Relaxed structures from a DFT study of MoO2Cl2 adsorbed on bare Pd(111)

They can include metastable forms and reference structures, such as a clean host or a free molecule. Learned potentials proposed many of the starting structures, and made any amorphous part.

A slab (Cl2MoO2Pd64), relaxed in vdW-DF2 with the first 32 atoms held:
69
Lattice="11.5682 0 0 -5.7841 10.0183 0 0 0 29.4364" pbc="T T F"
Pd 0 1.671 5.257
Pd 2.892 1.671 5.257
Pd 5.785 1.671 5.257
Pd 8.677 1.671 5.257
Pd -1.446 4.175 5.257
Pd 1.445 4.175 5.257
Pd 4.339 4.175 5.257
Pd 7.231 4.175 5.257
Pd -2.892 6.68 5.257
Pd 0 6.68 5.257
Pd 2.892 6.68 5.257
Pd 5.785 6.68 5.257
Pd -4.339 9.184 5.257
Pd -1.446 9.184 5.257
Pd 1.445 9.184 5.257
Pd 4.339 9.184 5.257
Pd 1.445 0.835 7.618
Pd 4.339 0.835 7.618
Pd 7.231 0.835 7.618
Pd 10.123 0.835 7.618
Pd 0 3.34 7.618
Pd 2.892 3.34 7.618
Pd 5.785 3.34 7.618
Pd 8.677 3.34 7.618
Pd -1.446 5.844 7.618
Pd 1.445 5.844 7.618
Pd 4.339 5.844 7.618
Pd 7.231 5.844 7.618
Pd -2.892 8.349 7.618
Pd 0 8.349 7.618
Pd 2.892 8.349 7.618
Pd 5.785 8.349 7.618
Pd 5.79 5.013 9.947
Pd -4.332 7.517 9.946
Pd 0.012 0.011 9.961
Pd 2.9 0.002 9.95
Pd 5.792 0.007 9.958
Pd 8.688 0.007 9.958
Pd -1.429 2.508 9.998
Pd 1.445 2.517 10.009
Pd 4.342 2.505 9.954
Pd 7.24 2.506 9.959
Pd -2.883 5.011 9.96
Pd -0.003 5.008 9.979
Pd 2.892 5.013 9.956
Pd -1.421 7.508 9.99
Pd 1.451 7.517 9.963
Pd 4.328 7.508 9.981
Pd 2.948 1.645 12.333
Pd 5.797 1.683 12.343
Pd 1.488 4.093 12.331
Pd 4.384 4.163 12.312
Pd 7.215 4.182 12.317
Pd -2.917 6.702 12.329
Pd 2.997 6.737 12.343
Pd 5.829 6.683 12.326
Pd -0.069 6.758 12.343
Pd -4.3 9.165 12.325
Pd -1.442 9.223 12.333
Pd 1.463 9.224 12.32
Pd 4.375 9.188 12.31
Pd 0.062 1.616 12.402
Pd 8.641 1.657 12.368
Pd -1.471 4.21 12.368
Cl 1.458 5.87 14.166
Mo 9.778 2.259 14.587
O -0.183 1.585 14.781
O -1.737 3.984 14.837
Cl 8.257 1.233 15.99
